Relaxed surfaces of LiAsGe3Te5 (Cm)

Miller indices refer to the conventional cell with roughly a = 14.1 Å, b = 4.1 Å, c = 10.5 Å, beta = 120.8°. A slab's termination, or an adsorbate's site, needn't be the most stable one. Unless it was free, the lattice is the bulk crystal's, which may come from another functional.

A (001) slab (2 As, 6 Ge, 2 Li and 10 Te atoms), relaxed in r2SCAN+rVV10 with the first 9 atoms held:
20
Lattice="4.1517 0 0 -2.0758 7.0015 0 0 0 31.1602" pbc="T T F"
As 2.076 3.127 11.424
Te 0 5.005 12.558
Li 2.076 6.875 13.265
Te 2.076 1.896 14.328
Ge 0 3.666 14.953
Te 2.076 5.85 16.207
Ge 2.076 0.581 16.945
Te 0 2.78 18.064
Ge 2.076 4.584 18.735
Te 2.076 0.303 7.187
Ge 0 1.967 7.978
Te 2.076 4.38 9.014
Ge 0 6.116 9.665
Te 0 1.305 10.71
Te 0 6.671 19.853
As 0 1.443 20.565
Te 2.076 3.329 21.711
Li 0 5.234 22.233
Te 0 0.225 23.32
Ge 2.076 1.918 24.039

A (010) slab (5 As, 15 Ge, 5 Li and 25 Te atoms), relaxed in r2SCAN+rVV10 with the first 10 atoms held:
50
Lattice="10.5477 0 0 3.4153 12.0505 0 0 0 22.5633" pbc="T T F"
Li 10.346 0.028 11.282
As 6.853 2.315 11.282
Te 1.808 2.408 11.282
Ge 3.339 4.785 11.282
Te 8.725 4.854 11.282
Te 5.219 7.302 11.282
Ge 10.308 7.319 11.282
Te 12.35 9.576 11.282
Ge 6.598 9.675 11.282
Te 8.824 12.021 11.282
Te 5.163 7.413 7.037
Te 8.767 4.98 7.141
Te 12.39 9.812 7.106
Te 5.44 0.081 7.179
Ge 3.261 4.489 7.244
Ge 10.301 7.131 7.233
Te 1.79 2.34 7.26
Ge 6.811 9.466 7.336
Li 10.511 0.029 7.434
As 6.793 2.188 7.416
As 3.361 8.404 8.793
Te 1.757 6.111 9.038
Ge 10.224 3.806 9.102
Li 6.831 6.131 9.081
Ge 10.669 10.736 9.142
Ge 3.533 1.202 9.203
Te 8.705 1.43 9.211
Te 5.242 3.682 9.198
Te 8.868 8.537 9.162
Te 5.315 10.881 9.152
Ge 3.533 1.202 13.36
Te 8.705 1.43 13.352
Te 5.242 3.682 13.365
Te 8.868 8.537 13.401
Ge 10.669 10.736 13.421
Te 5.315 10.881 13.411
Ge 10.224 3.806 13.461
Te 1.757 6.111 13.525
Li 6.831 6.131 13.482
As 3.361 8.404 13.77
Li 10.511 0.029 15.13
As 6.793 2.188 15.147
Ge 6.811 9.466 15.228
Te 1.79 2.34 15.303
Ge 3.261 4.489 15.32
Ge 10.301 7.131 15.33
Te 5.44 0.081 15.384
Te 8.767 4.98 15.422
Te 5.163 7.413 15.526
Te 12.39 9.812 15.457

A (001) slab (2 As, 6 Ge, 2 Li and 10 Te atoms), relaxed in r2SCAN+rVV10 with the first 10 atoms held:
20
Lattice="4.1517 0 0 -2.0758 7.0015 0 0 0 31.2956" pbc="T T F"
Li 2.076 6.875 11.408
Te 2.076 1.896 12.471
Ge 0 3.666 13.096
Te 2.076 5.85 14.35
Ge 2.076 0.581 15.089
Te 0 2.78 16.207
Ge 2.076 4.584 16.878
Te 0 6.68 17.995
As 0 1.498 18.644
Te 2.076 3.376 19.778
Te 2.076 4.294 7.247
Ge 0 5.886 8.138
Te 0 1.274 8.823
As 2.076 2.903 9.567
Te 0 5.114 10.752
Li 0 5.216 20.667
Te 0 0.354 21.505
Ge 2.076 2.132 22.187
Te 0 4.341 23.445
Ge 2.076 6.055 23.976

A (101) slab (4 As, 12 Ge, 4 Li and 20 Te atoms), relaxed in r2SCAN+rVV10 with the first 10 atoms held:
40
Lattice="4.1517 0 0 0 21.3963 0 0 0 26.3097" pbc="T T F"
Te 0 0.275 13.119
Te 0 4.551 13.071
Te 0 8.655 13.116
Te 0 12.945 13.081
Te 0 17.294 13.095
Li 2.076 2.558 13.223
Ge 2.076 11.027 13.239
Ge 2.076 15.411 13.161
As 2.076 6.732 13.301
Ge 2.076 19.803 13.303
Te 0 17.488 6.96
Te 0 13.069 7.238
Ge 2.076 11.182 7.304
Li 2.076 15.719 7.296
Te 0 0.217 7.35
As 2.076 19.786 7.429
Ge 0 17.457 9.663
Te 2.076 10.916 9.978
As 0 13.233 9.97
Ge 0 0.646 10.097
Te 2.076 15.086 10.059
Te 2.076 19.356 10.08
Te 2.076 2.418 10.205
Li 0 8.926 10.213
Ge 0 4.859 10.358
Te 2.076 6.761 10.367
Ge 0 13.309 15.839
Li 0 17.435 15.818
Ge 0 8.996 15.864
Te 2.076 10.839 16.03
Te 2.076 15.135 16.036
As 0 0.335 16.114
Te 2.076 2.219 16.126
Te 2.076 19.408 16.119
Ge 0 4.725 16.228
Te 2.076 6.541 16.167
Ge 2.076 2.692 18.915
Ge 2.076 19.65 18.852
Te 0 0.057 18.966
Te 0 4.517 18.991

A (31-2) slab (4 As, 12 Ge, 4 Li and 20 Te atoms), relaxed in r2SCAN+rVV10 with the first 20 atoms held:
40
Lattice="9.3703 0 0 0.1623 9.4513 0 0 0 23.5077" pbc="T T F"
Ge 5.498 1.654 10.109
Ge 1.814 3.706 10.185
Li 9.438 9.322 10.197
Te 2.796 0.949 10.295
Ge 7.564 5.548 10.26
As 3.879 7.383 10.272
Te 6.661 8.557 10.296
Te 8.51 2.886 10.363
Te 4.837 4.805 10.411
Te 1.14 6.665 10.419
Ge 2.739 0.79 13.088
Ge 8.425 2.842 13.165
Ge 4.805 4.683 13.239
Li 6.679 8.457 13.177
Te 0.037 0.085 13.274
Te 5.751 2.021 13.342
As 1.12 6.519 13.251
Te 3.902 7.692 13.276
Te 2.077 3.941 13.39
Te 7.751 5.801 13.398
Te 9.337 0.057 7.273
Te 5.624 1.936 7.354
Te 2.003 3.866 7.384
Te 7.683 5.761 7.418
Te 3.987 7.601 7.401
Li 2.65 0.785 7.477
Ge 8.32 2.493 7.542
Ge 4.634 4.615 7.594
Ge 1.009 6.531 7.649
As 6.634 8.235 7.612
As 7.532 5.424 16.045
Te 1.196 6.806 16.005
Ge 9.394 9.292 16.017
Ge 5.609 1.765 16.088
Ge 1.959 3.616 16.15
Te 6.747 8.622 16.122
Te 2.958 1.069 16.178
Te 8.601 2.961 16.19
Te 4.933 4.895 16.153
Li 3.96 7.551 16.16
